Relaxed structures: Fm-3m PbSe(111) on R-3m Sb2Te3(0001)

2 cells of PbSe(111) on 2 of Sb2Te3(0001), with [1-10] along [1-210]; the film is strained by −1.5% and −1.5% in the plane and +1.9% along its normal. The learned potential PET-MAD placed the film on the substrate, for up to three pairs of terminations. DFT then relaxed up to 6 Å on each side of the interface, with the rest of the substrate held and the rest of the film rigid, and the same atoms of each slab alone.

The interface (14 Pb, 12 Sb, 14 Se and 18 Te atoms), relaxed in r2SCAN+rVV10:
58
Lattice="4.2821 0 0 0 7.4168 0 0 0 69.12" pbc="T T F"
Te 0.005 0 6.973
Te 2.146 3.709 6.973
Sb 2.145 1.239 8.664
Sb 0.004 4.948 8.664
Te 0.002 2.474 10.636
Te 2.143 6.183 10.636
Sb 0 0 12.604
Sb 2.141 3.708 12.604
Te 2.141 1.236 14.305
Te 0 4.944 14.305
Te 0 2.472 17.334
Te 2.141 6.181 17.334
Sb 0 0 19.035
Sb 2.141 3.708 19.035
Te 2.141 1.236 21.009
Te 0 4.944 21.009
Sb 0 2.472 22.983
Sb 2.141 6.181 22.983
Te 0 0 24.684
Te 2.141 3.708 24.684
Te 2.141 1.236 27.713
Te 0 4.944 27.713
Sb 0 2.472 29.414
Sb 2.141 6.181 29.414
Te 2.141 3.7 31.406
Te 0 7.414 31.399
Sb 2.141 1.248 33.383
Sb 0 4.91 33.366
Te 0 2.45 35.105
Te 2.141 6.182 35.061
Pb 0.003 5.059 37.651
Se 0.004 0.051 39.011
Se 2.144 3.694 38.973
Pb 2.145 6.282 40.712
Pb 0.004 2.502 40.897
Se 2.145 1.267 42.594
Se 0.004 4.947 42.631
Pb 0.004 0.024 44.405
Pb 2.145 3.732 44.405
Se 0.004 2.496 46.213
Se 2.145 6.205 46.213
Pb 2.145 1.26 48.02
Pb 0.004 4.968 48.02
Se 0.004 0.024 49.827
Se 2.145 3.732 49.827
Pb 0.004 2.496 51.635
Pb 2.145 6.205 51.635
Se 2.145 1.26 53.442
Se 0.004 4.968 53.442
Pb 0.004 0.024 55.249
Pb 2.145 3.732 55.249
Se 2.147 6.252 57.013
Se 0.006 2.451 57.096
Pb 2.15 1.245 58.796
Pb 0.007 4.915 58.963
Se 2.15 3.781 60.654
Se 0.009 7.372 60.794
Pb 2.15 6.077 62.174

The strained slab of Fm-3m PbSe(111) alone (14 Pb and 14 Se atoms), relaxed in r2SCAN+rVV10:
28
Lattice="4.2821 0 0 0 7.4168 0 0 0 38.4" pbc="T T F"
Pb 0.009 5.103 6.938
Se 2.149 3.761 8.263
Se 0.008 0.017 8.402
Pb 2.148 6.267 10.085
Pb 0.007 2.511 10.262
Se 2.148 1.282 11.941
Se 0.007 4.944 12.014
Pb 0.006 0.025 13.783
Pb 2.147 3.734 13.783
Se 0.006 2.498 15.59
Se 2.147 6.206 15.59
Pb 2.147 1.262 17.397
Pb 0.006 4.97 17.397
Se 0.006 0.025 19.205
Se 2.147 3.734 19.205
Pb 0.006 2.498 21.012
Pb 2.147 6.206 21.012
Se 2.147 1.262 22.819
Se 0.006 4.97 22.819
Pb 0.006 0.025 24.627
Pb 2.147 3.734 24.627
Se 2.149 6.254 26.391
Se 0.009 2.453 26.474
Pb 2.152 1.247 28.173
Pb 0.009 4.916 28.34
Se 2.152 3.782 30.032
Se 0.011 7.374 30.171
Pb 2.152 6.079 31.551
